Relaxed crystal structures

Pr3AlN (Pm-3m), relaxed in r2SCAN+rVV10:
{"group": "Pm-3m", "cell": {"a": 5.029}, "sites": [["Pr", "3c", 0, 0.5, 0.5], ["Al", "1a", 0, 0, 0], ["N", "1b", 0.5, 0.5, 0.5]]}

Mn3AlN (Pm-3m), relaxed in r2SCAN+rVV10:
{"group": "Pm-3m", "cell": {"a": 3.921}, "sites": [["Mn", "3c", 0, 0.5, 0.5], ["Al", "1a", 0, 0, 0], ["N", "1b", 0.5, 0.5, 0.5]]}

AlCr2N3 (P-3m1), relaxed in r2SCAN+rVV10:
{"group": "P-3m1", "cell": {"a": 2.884, "c": 7.192}, "sites": [["Al", "1a", 0, 0, 0], ["Cr", "2d", "1/3", "2/3", 0.332], ["N", "1b", 0, 0, 0.5], ["N", "2d", "1/3", "2/3", 0.8415]]}

Mn2AlN3 (P-3m1), relaxed in r2SCAN+rVV10:
{"group": "P-3m1", "cell": {"a": 2.925, "c": 7.223}, "sites": [["Al", "1a", 0, 0, 0], ["Mn", "2d", "1/3", "2/3", 0.3307], ["N", "1b", 0, 0, 0.5], ["N", "2d", "1/3", "2/3", 0.8442]]}

Fe2AlN3 (P3m1), relaxed in r2SCAN+rVV10:
{"group": "P3m1", "cell": {"a": 3.106, "c": 7.742}, "sites": [["Al", "1a", 0, 0, 0], ["N", "1a", 0, 0, 0.2461], ["Fe", "1b", "1/3", "2/3", 0.3365], ["N", "1b", "1/3", "2/3", 0.586], ["Fe", "1c", "2/3", "1/3", 0.6701], ["N", "1c", "2/3", "1/3", 0.926]]}

Mn2AlN3 (P3m1), relaxed in r2SCAN+rVV10:
{"group": "P3m1", "cell": {"a": 3.098, "c": 7.686}, "sites": [["Al", "1a", 0, 0, 0], ["N", "1a", 0, 0, 0.245], ["Mn", "1b", "1/3", "2/3", 0.3462], ["N", "1b", "1/3", "2/3", 0.6023], ["Mn", "1c", "2/3", "1/3", 0.6713], ["N", "1c", "2/3", "1/3", 0.924]]}

Mn2AlN3 (Cm), relaxed in r2SCAN+rVV10:
{"group": "Cm", "cell": {"a": 5.193, "b": 2.983, "c": 7.734, "beta": 101.87}, "sites": [["Mn", "2a", 0, 0, 0], ["Mn", "2a", 0.2535, 0, 0.6868], ["Al", "2a", 0.4559, 0, 0.3705], ["N", "2a", 0.3755, 0, 0.1271], ["N", "2a", 0.6247, 0, 0.8428], ["N", "2a", 0.8172, 0, 0.4675]]}

In2AlN3 (Imm2), relaxed in r2SCAN+rVV10:
{"group": "Imm2", "cell": {"a": 3.351, "b": 10.145, "c": 4.786}, "sites": [["Al", "2a", 0, 0, 0], ["In", "4d", 0, 0.3368, 0.0003], ["N", "2b", 0, 0.5, 0.294], ["N", "4d", 0, 0.1524, 0.2229]]}

In2AlN3 (I-4m2), relaxed in r2SCAN+rVV10:
{"group": "I-4m2", "cell": {"a": 3.361, "c": 14.425}, "sites": [["Al", "2a", 0, 0, 0], ["In", "4e", 0, 0, 0.3415], ["N", "4f", 0, 0.5, 0.0659], ["N", "2d", 0, 0.5, 0.75]]}

Ga2AlN3 (I-4m2), relaxed in r2SCAN+rVV10:
{"group": "I-4m2", "cell": {"a": 3.147, "c": 13.315}, "sites": [["Al", "2a", 0, 0, 0], ["Ga", "4e", 0, 0, 0.3352], ["N", "4f", 0, 0.5, 0.0789], ["N", "2d", 0, 0.5, 0.75]]}

In2AlN3 (Imm2), relaxed in r2SCAN:
{"group": "Imm2", "cell": {"a": 3.359, "b": 10.166, "c": 4.797}, "sites": [["Al", "2a", 0, 0, 0], ["In", "4d", 0, 0.3369, -0.0002], ["N", "2b", 0, 0.5, 0.2937], ["N", "4d", 0, 0.1524, 0.2228]]}

In2AlN3 (Cc), relaxed in r2SCAN+rVV10:
{"group": "Cc", "cell": {"a": 5.828, "b": 10.166, "c": 5.789, "beta": 108.8}, "sites": [["Al", "4a", 0, 0.0791, 0], ["In", "4a", 0.0007, 0.4161, -0.0014], ["In", "4a", -0.002, 0.7568, -0.0015], ["N", "4a", 0.3421, 0.0855, 0.1079], ["N", "4a", 0.3936, 0.4342, 0.15], ["N", "4a", 0.3836, 0.7323, 0.1076]]}
